Relaxed structures from a DFT study of Mn at the Σ3 (112)[1-10] symmetric tilt grain boundary in fcc Cu

They can include metastable forms and reference structures, such as a clean host or a free molecule. Learned potentials proposed many of the starting structures, and made any amorphous part.

A periodic cell (Cu231Mn, net moment 4.2 μB), relaxed in r2SCAN with the first 20 atoms held:
232
Lattice="5.0567 6.1932 0 -5.0567 6.1932 0 0 0 42.5377" pbc="T T T"
Cu 0 0.061 0.922
Cu -1.264 4.151 0.874
Cu 1.264 4.15 0.874
Cu -2.528 6.254 0.922
Cu 0 6.254 0.922
Cu 2.528 6.254 0.922
Cu -1.264 10.344 0.874
Cu 1.264 10.344 0.874
Cu -2.529 3.63 40.982
Cu 0 3.63 40.982
Cu 2.529 3.63 40.982
Cu 0 9.823 40.982
Cu -3.793 5.758 41.424
Cu -1.264 5.758 41.424
Cu 1.264 5.758 41.424
Cu 3.793 5.758 41.424
Cu -1.264 1.926 42.401
Cu 1.264 1.926 42.401
Cu -1.264 8.119 42.401
Cu 1.264 8.119 42.401
Cu 0.001 2.334 2.023
Cu -2.527 8.527 2.023
Cu 0.001 8.527 2.023
Cu 2.53 8.527 2.023
Cu -3.791 6.594 2.961
Cu -1.262 6.594 2.961
Cu 1.266 6.594 2.961
Cu 3.794 6.594 2.961
Cu -2.525 4.51 3.224
Cu 0.003 4.51 3.225
Cu 2.531 4.51 3.225
Cu 0.003 10.703 3.225
Cu -1.262 2.56 4.207
Cu 1.267 2.56 4.207
Cu -1.262 8.753 4.207
Cu 1.267 8.753 4.207
Cu 0.002 0.521 5.033
Cu -2.527 6.714 5.033
Cu 0.002 6.714 5.033
Cu 2.53 6.714 5.032
Cu -3.791 4.65 5.544
Cu -1.263 4.65 5.543
Cu 1.265 4.65 5.544
Cu 3.794 4.65 5.544
Cu 0.001 2.623 6.393
Cu -2.527 8.816 6.393
Cu 0.001 8.816 6.393
Cu 2.53 8.816 6.393
Cu -3.793 6.75 7.157
Cu -1.264 6.75 7.157
Cu 1.264 6.75 7.156
Cu 3.792 6.75 7.156
Cu -2.53 4.692 7.792
Cu -0.002 4.692 7.793
Cu 2.527 4.692 7.793
Cu -0.002 10.885 7.793
Cu -1.266 2.643 8.578
Cu 1.262 2.643 8.578
Cu -1.266 8.836 8.578
Cu 1.263 8.836 8.578
Cu -0.003 0.579 9.316
Cu -2.531 6.772 9.317
Cu -0.002 6.772 9.316
Cu 2.526 6.772 9.317
Cu -3.796 4.715 10.005
Cu -1.268 4.715 10.005
Cu 1.26 4.715 10.005
Cu 3.789 4.715 10.005
Cu -0.004 2.659 10.765
Cu -2.532 8.853 10.765
Cu -0.004 8.852 10.765
Cu 2.524 8.853 10.765
Cu -3.798 6.793 11.493
Cu -1.268 6.793 11.493
Cu 1.259 6.793 11.495
Cu 3.788 6.793 11.495
Cu -2.534 4.733 12.2
Cu -0.006 4.732 12.199
Cu 2.522 4.733 12.2
Cu -0.006 10.926 12.199
Cu -1.271 2.676 12.959
Cu 1.258 2.676 12.959
Cu -1.27 8.869 12.959
Cu 1.258 8.869 12.959
Cu -0.008 0.617 13.677
Cu -2.536 6.81 13.672
Cu -0.007 6.81 13.677
Cu 2.521 6.811 13.677
Cu -3.801 4.749 14.385
Cu -1.272 4.749 14.385
Cu 1.256 4.749 14.385
Cu 3.784 4.749 14.385
Cu -0.009 2.691 15.163
Cu -2.537 8.886 15.163
Cu -0.008 8.884 15.163
Cu 2.52 8.885 15.164
Cu -3.799 6.831 15.852
Cu -1.277 6.831 15.852
Cu 1.255 6.831 15.857
Cu 3.783 6.831 15.857
Cu -2.538 4.764 16.559
Cu -0.01 4.764 16.558
Cu 2.518 4.766 16.559
Cu -0.01 10.957 16.558
Cu -1.276 2.71 17.392
Cu 1.254 2.712 17.388
Cu -1.275 8.905 17.388
Cu 1.254 8.903 17.392
Cu -0.004 0.661 18.011
Cu -2.54 6.857 18.022
Cu -0.019 6.855 18.011
Cu 2.517 6.856 18.023
Cu -3.803 4.783 18.718
Cu -1.278 4.783 18.719
Cu 1.251 4.782 18.719
Cu 3.782 4.782 18.718
Cu -0.014 2.764 19.68
Cu -2.541 8.96 19.687
Cu -0.011 8.958 19.68
Cu 2.516 8.954 19.704
Cu 1.231 6.819 20.135
Cu 3.801 6.819 20.135
Cu -3.798 6.828 20.152
Cu -1.282 6.828 20.152
Cu -1.281 4.509 21.108
Cu 1.238 4.471 21.11
Cu -1.264 10.665 21.11
Cu 1.256 10.702 21.108
Cu -1.249 2.286 22.045
Cu 1.219 8.479 22.045
Cu 1.26 2.25 22.08
Cu -1.291 8.444 22.079
Cu 0.003 0.151 22.238
Cu -2.542 6.337 22.24
Cu -0.03 6.345 22.238
Mn 2.516 6.354 22.25
Cu -2.544 4.036 23.273
Cu 2.513 4.02 23.3
Cu -0.006 4.052 23.28
Cu -0.024 10.245 23.28
Cu -3.806 5.933 24.286
Cu -1.281 5.933 24.286
Cu 1.235 5.931 24.323
Cu 3.79 5.93 24.324
Cu -0.018 1.84 24.408
Cu -2.545 8.018 24.447
Cu -0.015 8.034 24.407
Cu 2.512 8.035 24.424
Cu -1.28 3.744 25.468
Cu 1.245 3.735 25.481
Cu -1.277 9.927 25.481
Cu 1.247 9.937 25.468
Cu -2.544 5.754 26.343
Cu 2.513 5.748 26.359
Cu -0.027 5.75 26.361
Cu -0.004 11.943 26.361
Cu -1.278 1.633 26.773
Cu 1.249 1.633 26.785
Cu -1.279 7.826 26.785
Cu 1.248 7.826 26.773
Cu -2.543 3.647 27.663
Cu -0.017 3.646 27.668
Cu 2.514 3.647 27.673
Cu -0.013 9.839 27.669
Cu -3.801 5.721 28.458
Cu -1.283 5.721 28.458
Cu 1.249 5.72 28.455
Cu 3.782 5.72 28.455
Cu -0.012 1.591 29.056
Cu -2.54 7.785 29.06
Cu -0.012 7.784 29.056
Cu 2.517 7.784 29.052
Cu -1.277 3.642 29.857
Cu 1.251 3.643 29.859
Cu -1.275 9.836 29.859
Cu 1.253 9.835 29.857
Cu -2.539 5.716 30.61
Cu -0.011 5.715 30.605
Cu 2.518 5.715 30.604
Cu -0.01 11.909 30.605
Cu -1.273 1.586 31.28
Cu 1.255 1.586 31.283
Cu -1.273 7.779 31.283
Cu 1.256 7.779 31.28
Cu -2.537 3.647 32.047
Cu -0.01 3.647 32.048
Cu 2.519 3.647 32.048
Cu -0.008 9.84 32.048
Cu -3.801 5.715 32.782
Cu -1.271 5.715 32.782
Cu 1.256 5.715 32.779
Cu 3.785 5.715 32.779
Cu -0.007 1.588 33.482
Cu -2.535 7.781 33.483
Cu -0.006 7.781 33.482
Cu 2.522 7.781 33.482
Cu -1.271 3.651 34.243
Cu 1.258 3.652 34.242
Cu -1.27 9.845 34.242
Cu 1.258 9.845 34.243
Cu -2.534 5.717 34.962
Cu -0.005 5.717 34.962
Cu 2.523 5.717 34.961
Cu -0.006 11.91 34.962
Cu -1.268 1.592 35.672
Cu 1.26 1.592 35.672
Cu -1.268 7.785 35.672
Cu 1.26 7.785 35.672
Cu -2.532 3.656 36.449
Cu -0.004 3.657 36.448
Cu 2.525 3.656 36.448
Cu -0.004 9.85 36.448
Cu -3.795 5.717 37.141
Cu -1.267 5.717 37.141
Cu 1.262 5.717 37.141
Cu 3.789 5.717 37.141
Cu -0.002 1.597 37.849
Cu -2.53 7.79 37.849
Cu -0.002 7.79 37.849
Cu 2.527 7.79 37.849
Cu -1.265 3.66 38.676
Cu 1.263 3.66 38.676
Cu -1.265 9.853 38.676
Cu 1.263 9.853 38.676
Cu -2.529 5.714 39.305
Cu -0.001 5.714 39.305
Cu 2.528 5.713 39.306
Cu -0.001 11.907 39.305
Cu -1.264 1.603 40.012
Cu 1.265 1.603 40.012
Cu -1.264 7.796 40.012
Cu 1.265 7.796 40.012

A slab (Cu231Mn, net moment 4.3 μB), relaxed in r2SCAN with the first 20 atoms held:
232
Lattice="5.0567 6.1932 0 -5.0567 6.1932 0 0 0 54.39" pbc="T T F"
Cu -2.526 3.67 26.237
Cu 0.003 3.67 26.237
Cu 2.531 3.67 26.237
Cu 0.003 9.863 26.237
Cu -3.79 5.796 26.675
Cu -1.262 5.796 26.675
Cu 1.267 5.796 26.675
Cu 3.795 5.796 26.675
Cu -1.262 1.969 27.656
Cu 1.267 1.969 27.656
Cu -1.262 8.162 27.656
Cu 1.267 8.162 27.656
Cu 0.003 0.103 28.703
Cu -1.262 4.193 28.675
Cu 1.267 4.193 28.675
Cu -2.526 6.297 28.703
Cu 0.003 6.297 28.703
Cu 2.531 6.297 28.703
Cu -1.262 10.386 28.675
Cu 1.267 10.386 28.675
Cu -1.277 3.773 6.472
Cu 1.252 3.774 6.472
Cu -1.277 9.967 6.472
Cu 1.251 9.967 6.472
Cu -2.541 5.8 7.1
Cu -0.013 5.8 7.1
Cu 2.516 5.8 7.1
Cu -0.013 11.993 7.1
Cu -1.278 1.65 7.755
Cu 1.251 1.651 7.755
Cu -1.278 7.844 7.755
Cu 1.251 7.844 7.755
Cu -2.542 3.702 8.555
Cu -0.013 3.702 8.555
Cu 2.515 3.702 8.555
Cu -0.013 9.895 8.555
Cu -3.806 5.802 9.268
Cu -1.277 5.802 9.268
Cu 1.251 5.803 9.267
Cu 3.779 5.802 9.268
Cu -0.012 1.666 9.986
Cu -2.541 7.859 9.986
Cu -0.012 7.859 9.986
Cu 2.516 7.859 9.986
Cu -1.275 3.735 10.725
Cu 1.253 3.735 10.725
Cu -1.275 9.928 10.725
Cu 1.253 9.928 10.725
Cu -2.538 5.799 11.454
Cu -0.01 5.799 11.454
Cu 2.518 5.799 11.454
Cu -0.01 11.992 11.454
Cu -1.274 1.669 12.179
Cu 1.255 1.669 12.179
Cu -1.274 7.862 12.179
Cu 1.255 7.862 12.179
Cu -2.538 3.732 12.914
Cu -0.01 3.732 12.913
Cu 2.519 3.732 12.913
Cu -0.01 9.925 12.913
Cu -3.801 5.797 13.645
Cu -1.273 5.797 13.645
Cu 1.255 5.797 13.645
Cu 3.784 5.797 13.645
Cu -0.008 1.667 14.372
Cu -2.536 7.86 14.372
Cu -0.008 7.86 14.372
Cu 2.521 7.86 14.372
Cu -1.271 3.729 15.103
Cu 1.258 3.729 15.103
Cu -1.271 9.922 15.103
Cu 1.258 9.922 15.103
Cu -2.534 5.792 15.834
Cu -0.006 5.792 15.834
Cu 2.523 5.792 15.834
Cu -0.006 11.985 15.834
Cu -1.27 1.663 16.561
Cu 1.259 1.663 16.56
Cu -1.27 7.856 16.561
Cu 1.259 7.856 16.561
Cu -2.533 3.726 17.297
Cu -0.005 3.726 17.297
Cu 2.523 3.726 17.297
Cu -0.005 9.919 17.297
Cu -3.796 5.787 18.023
Cu -1.268 5.787 18.023
Cu 1.26 5.787 18.023
Cu 3.789 5.787 18.023
Cu -0.003 1.659 18.746
Cu -2.531 7.852 18.746
Cu -0.003 7.852 18.746
Cu 2.526 7.852 18.746
Cu -1.266 3.722 19.495
Cu 1.262 3.722 19.495
Cu -1.266 9.915 19.495
Cu 1.262 9.915 19.495
Cu -2.53 5.783 20.211
Cu -0.002 5.783 20.211
Cu 2.527 5.783 20.211
Cu -0.002 11.976 20.211
Cu -1.265 1.656 20.929
Cu 1.263 1.656 20.929
Cu -1.265 7.849 20.929
Cu 1.263 7.849 20.929
Cu -2.529 3.717 21.702
Cu 0 3.717 21.702
Cu 2.528 3.717 21.702
Cu 0 9.91 21.702
Cu -3.792 5.774 22.392
Cu -1.264 5.774 22.392
Cu 1.265 5.774 22.392
Cu 3.793 5.774 22.392
Cu 0.002 1.652 23.104
Cu -2.527 7.845 23.105
Cu 0.001 7.845 23.105
Cu 2.53 7.845 23.104
Cu -1.262 3.711 23.931
Cu 1.266 3.711 23.931
Cu -1.262 9.904 23.931
Cu 1.266 9.904 23.931
Cu -2.526 5.763 24.555
Cu 0.002 5.763 24.555
Cu 2.531 5.763 24.555
Cu 0.003 11.956 24.556
Cu -1.26 1.648 25.266
Cu 1.268 1.648 25.266
Cu -1.261 7.841 25.266
Cu 1.268 7.841 25.266
Cu 0.004 2.362 29.82
Cu -2.524 8.556 29.82
Cu 0.004 8.556 29.82
Cu 2.532 8.556 29.82
Cu -3.788 6.602 30.742
Cu -1.26 6.602 30.741
Cu 1.268 6.602 30.742
Cu 3.797 6.602 30.741
Cu -2.523 4.518 31.046
Cu 0.005 4.518 31.045
Cu 2.533 4.518 31.046
Cu 0.005 10.711 31.045
Cu -1.259 2.546 32.007
Cu 1.269 2.546 32.007
Cu -1.259 8.739 32.007
Cu 1.269 8.739 32.007
Cu 0.004 0.488 32.819
Cu -2.525 6.682 32.82
Cu 0.003 6.681 32.819
Cu 2.532 6.681 32.82
Cu -1.261 4.618 33.362
Cu 1.267 4.618 33.363
Cu -1.262 10.812 33.363
Cu 1.267 10.811 33.362
Cu 0.003 2.579 34.196
Cu -2.526 8.773 34.196
Cu 0.003 8.773 34.196
Cu 2.531 8.773 34.195
Cu -3.791 6.701 34.952
Cu -1.262 6.701 34.952
Cu 1.265 6.701 34.951
Cu 3.795 6.701 34.951
Cu -2.528 4.639 35.605
Cu 0 4.639 35.606
Cu 2.529 4.64 35.606
Cu 0 10.832 35.606
Cu -1.264 2.584 36.382
Cu 1.264 2.584 36.382
Cu -1.264 8.777 36.382
Cu 1.264 8.777 36.382
Cu -0.002 0.515 37.119
Cu -2.53 6.708 37.12
Cu -0.002 6.709 37.119
Cu 2.527 6.708 37.115
Cu -3.795 4.648 37.818
Cu -1.267 4.647 37.818
Cu 1.262 4.647 37.819
Cu 3.79 4.647 37.819
Cu -0.002 2.587 38.569
Cu -2.531 8.779 38.569
Cu -0.003 8.78 38.569
Cu 2.526 8.78 38.567
Cu -3.796 6.714 39.302
Cu -1.267 6.715 39.302
Cu 1.264 6.714 39.297
Cu 3.787 6.714 39.297
Cu 2.524 4.649 40.021
Cu -2.533 4.652 40.017
Cu -0.003 4.652 40.019
Cu -0.006 10.845 40.019
Cu -1.27 2.591 40.752
Cu 1.26 2.591 40.759
Cu -1.27 8.784 40.759
Cu 1.259 8.784 40.753
Cu -0.012 0.526 41.48
Cu -2.535 6.718 41.485
Cu 0 6.719 41.48
Cu 2.522 6.713 41.484
Cu -3.799 4.655 42.212
Cu -1.271 4.655 42.212
Cu 1.256 4.655 42.221
Cu 3.787 4.655 42.221
Cu -0.012 2.596 42.946
Cu -0.002 8.789 42.946
Cu 2.521 8.775 42.938
Cu -2.535 8.787 42.954
Cu -3.811 6.723 43.663
Cu -1.262 6.723 43.663
Cu 1.259 6.719 43.678
Cu 3.782 6.718 43.678
Cu -2.537 4.627 44.403
Cu -0.02 4.659 44.418
Cu 2.519 4.652 44.416
Cu 0.003 10.851 44.418
Cu -1.276 2.583 45.139
Cu 1.242 2.611 45.136
Cu -1.261 8.805 45.136
Cu 1.257 8.776 45.139
Cu -0.031 0.478 45.866
Mn -2.538 6.692 45.888
Cu 0.012 6.672 45.866
Cu 2.519 6.674 45.854
Cu -1.261 4.597 46.674
Cu 1.258 4.617 46.66
Cu -1.279 10.81 46.659
Cu 1.241 10.79 46.674
Cu 0.003 2.551 47.314
Cu -0.021 8.744 47.313
Cu 2.519 8.759 47.315
Cu -2.538 8.782 47.368
Cu 1.267 6.731 47.949
Cu 3.772 6.73 47.949
Cu -3.813 6.722 48.006
Cu -1.262 6.723 48.006

A slab (Cu231Mn, net moment 4.3 μB), relaxed in r2SCAN with the first 20 atoms held:
232
Lattice="5.0567 6.1932 0 -5.0567 6.1932 0 0 0 54.39" pbc="T T F"
Cu -2.526 3.67 26.237
Cu 0.003 3.67 26.237
Cu 2.531 3.67 26.237
Cu 0.003 9.863 26.237
Cu -3.79 5.796 26.675
Cu -1.262 5.796 26.675
Cu 1.267 5.796 26.675
Cu 3.795 5.796 26.675
Cu -1.262 1.969 27.656
Cu 1.267 1.969 27.656
Cu -1.262 8.162 27.656
Cu 1.267 8.162 27.656
Cu 0.003 0.103 28.703
Cu -1.262 4.193 28.675
Cu 1.267 4.193 28.675
Cu -2.526 6.297 28.703
Cu 0.003 6.297 28.703
Cu 2.531 6.297 28.703
Cu -1.262 10.386 28.675
Cu 1.267 10.386 28.675
Cu -1.277 3.771 6.469
Cu 1.251 3.772 6.469
Cu -1.277 9.965 6.469
Cu 1.251 9.965 6.469
Cu -2.541 5.798 7.098
Cu -0.013 5.798 7.097
Cu 2.515 5.798 7.097
Cu -0.013 11.992 7.098
Cu -1.278 1.649 7.753
Cu 1.251 1.649 7.753
Cu -1.278 7.842 7.753
Cu 1.251 7.842 7.753
Cu -2.542 3.7 8.553
Cu -0.014 3.7 8.553
Cu 2.515 3.7 8.553
Cu -0.014 9.894 8.553
Cu -3.806 5.801 9.265
Cu -1.277 5.801 9.265
Cu 1.251 5.801 9.265
Cu 3.779 5.801 9.265
Cu -0.012 1.664 9.984
Cu -2.541 7.857 9.984
Cu -0.012 7.857 9.984
Cu 2.516 7.857 9.984
Cu -1.275 3.733 10.723
Cu 1.253 3.733 10.723
Cu -1.275 9.927 10.723
Cu 1.253 9.927 10.723
Cu -2.538 5.797 11.453
Cu -0.01 5.798 11.453
Cu 2.518 5.798 11.453
Cu -0.01 11.991 11.453
Cu -1.274 1.667 12.178
Cu 1.255 1.667 12.177
Cu -1.274 7.86 12.177
Cu 1.255 7.861 12.178
Cu -2.538 3.731 12.912
Cu -0.009 3.731 12.912
Cu 2.519 3.731 12.912
Cu -0.01 9.924 12.912
Cu -3.801 5.795 13.644
Cu -1.273 5.795 13.644
Cu 1.255 5.795 13.644
Cu 3.784 5.795 13.644
Cu -0.008 1.665 14.37
Cu -2.536 7.858 14.37
Cu -0.008 7.858 14.37
Cu 2.521 7.858 14.37
Cu -1.271 3.728 15.101
Cu 1.258 3.728 15.101
Cu -1.271 9.921 15.101
Cu 1.258 9.921 15.101
Cu -2.534 5.791 15.832
Cu -0.006 5.791 15.832
Cu 2.523 5.791 15.832
Cu -0.006 11.984 15.832
Cu -1.27 1.662 16.559
Cu 1.259 1.662 16.559
Cu -1.27 7.855 16.559
Cu 1.259 7.855 16.559
Cu -2.533 3.725 17.296
Cu -0.005 3.725 17.296
Cu 2.523 3.725 17.296
Cu -0.005 9.918 17.296
Cu -3.796 5.786 18.022
Cu -1.268 5.786 18.022
Cu 1.26 5.787 18.022
Cu 3.789 5.786 18.022
Cu -0.003 1.658 18.745
Cu -2.531 7.852 18.745
Cu -0.003 7.851 18.745
Cu 2.526 7.851 18.745
Cu -1.266 3.721 19.494
Cu 1.262 3.721 19.494
Cu -1.266 9.915 19.494
Cu 1.262 9.915 19.494
Cu -2.53 5.782 20.21
Cu -0.002 5.782 20.21
Cu 2.527 5.782 20.21
Cu -0.002 11.976 20.21
Cu -1.265 1.655 20.928
Cu 1.263 1.655 20.928
Cu -1.265 7.848 20.928
Cu 1.263 7.848 20.928
Cu -2.529 3.716 21.701
Cu 0 3.716 21.702
Cu 2.528 3.716 21.702
Cu 0 9.91 21.701
Cu -3.792 5.774 22.392
Cu -1.264 5.774 22.391
Cu 1.265 5.774 22.392
Cu 3.793 5.774 22.391
Cu 0.001 1.652 23.104
Cu -2.527 7.845 23.104
Cu 0.001 7.845 23.104
Cu 2.53 7.845 23.104
Cu -1.262 3.711 23.931
Cu 1.266 3.711 23.931
Cu -1.262 9.904 23.931
Cu 1.266 9.904 23.93
Cu -2.526 5.763 24.555
Cu 0.002 5.763 24.555
Cu 2.531 5.763 24.555
Cu 0.003 11.956 24.555
Cu -1.26 1.648 25.266
Cu 1.268 1.648 25.266
Cu -1.261 7.841 25.266
Cu 1.268 7.841 25.266
Cu 0.004 2.362 29.82
Cu -2.524 8.556 29.82
Cu 0.004 8.556 29.82
Cu 2.533 8.556 29.82
Cu -3.789 6.603 30.742
Cu -1.26 6.603 30.742
Cu 1.268 6.603 30.742
Cu 3.797 6.603 30.742
Cu -2.523 4.519 31.045
Cu 0.005 4.519 31.044
Cu 2.533 4.519 31.045
Cu 0.005 10.712 31.045
Cu -1.259 2.547 32.007
Cu 1.269 2.547 32.007
Cu -1.259 8.741 32.007
Cu 1.269 8.741 32.007
Cu 0.004 0.49 32.82
Cu -2.524 6.683 32.82
Cu 0.004 6.683 32.82
Cu 2.533 6.683 32.82
Cu -1.261 4.62 33.362
Cu 1.267 4.62 33.362
Cu -1.261 10.813 33.363
Cu 1.267 10.813 33.362
Cu 0.004 2.581 34.195
Cu -2.525 8.775 34.196
Cu 0.003 8.775 34.196
Cu 2.531 8.775 34.195
Cu -3.791 6.702 34.952
Cu -1.262 6.702 34.952
Cu 1.266 6.702 34.952
Cu 3.795 6.703 34.952
Cu -2.528 4.641 35.606
Cu 0.001 4.642 35.606
Cu 2.529 4.642 35.607
Cu 0.001 10.835 35.607
Cu -1.264 2.586 36.379
Cu 1.265 2.586 36.382
Cu -1.264 8.779 36.383
Cu 1.264 8.779 36.382
Cu -0.001 0.517 37.12
Cu -2.53 6.711 37.12
Cu -0.001 6.711 37.12
Cu 2.528 6.71 37.12
Cu 1.263 4.65 37.82
Cu 3.79 4.649 37.821
Cu -3.795 4.65 37.82
Cu -1.266 4.65 37.818
Cu -0.004 2.589 38.564
Cu -2.53 8.782 38.569
Cu -0.002 8.782 38.569
Cu 2.528 8.782 38.564
Cu -3.796 6.716 39.303
Cu -1.267 6.717 39.301
Cu 1.263 6.716 39.303
Cu 3.79 6.714 39.304
Cu -2.532 4.654 40.017
Cu -0.004 4.654 40.017
Cu 2.525 4.654 40.024
Cu -0.005 10.847 40.024
Cu 1.255 2.594 40.748
Cu 1.264 8.787 40.748
Cu -1.269 2.588 40.751
Cu -1.269 8.786 40.755
Cu -0.005 0.527 41.494
Cu -2.534 6.72 41.487
Cu -0.006 6.72 41.486
Cu 2.521 6.72 41.494
Cu -1.27 4.648 42.208
Cu -3.795 4.66 42.217
Cu 1.254 4.66 42.217
Cu 3.787 4.66 42.226
Cu -0.009 2.592 42.943
Cu -2.542 8.791 42.936
Cu 0.002 8.791 42.936
Cu 2.526 8.785 42.943
Cu -3.793 6.73 43.685
Cu -1.272 6.699 43.673
Cu 1.25 6.73 43.685
Cu 3.785 6.724 43.687
Cu -2.533 4.637 44.412
Cu -0.011 4.637 44.413
Cu 2.508 4.668 44.416
Cu 0.005 10.861 44.417
Cu -1.273 2.583 45.142
Cu 1.23 2.582 45.148
Cu 1.28 8.775 45.149
Mn -1.272 8.779 45.19
Cu -0.018 0.481 45.87
Cu -2.558 6.643 45.867
Cu 0.011 6.643 45.868
Cu 2.528 6.674 45.87
Cu -1.274 4.61 46.658
Cu 1.266 4.6 46.657
Cu 3.783 4.644 46.721
Cu 1.244 10.793 46.656
Cu -0.012 2.573 47.322
Cu 2.523 8.766 47.323
Cu -2.551 8.771 47.387
Cu 0.005 8.771 47.386
Cu -1.273 6.736 47.932
Cu -3.813 6.721 47.952
Cu 1.268 6.722 47.952
Cu 3.784 6.766 47.977
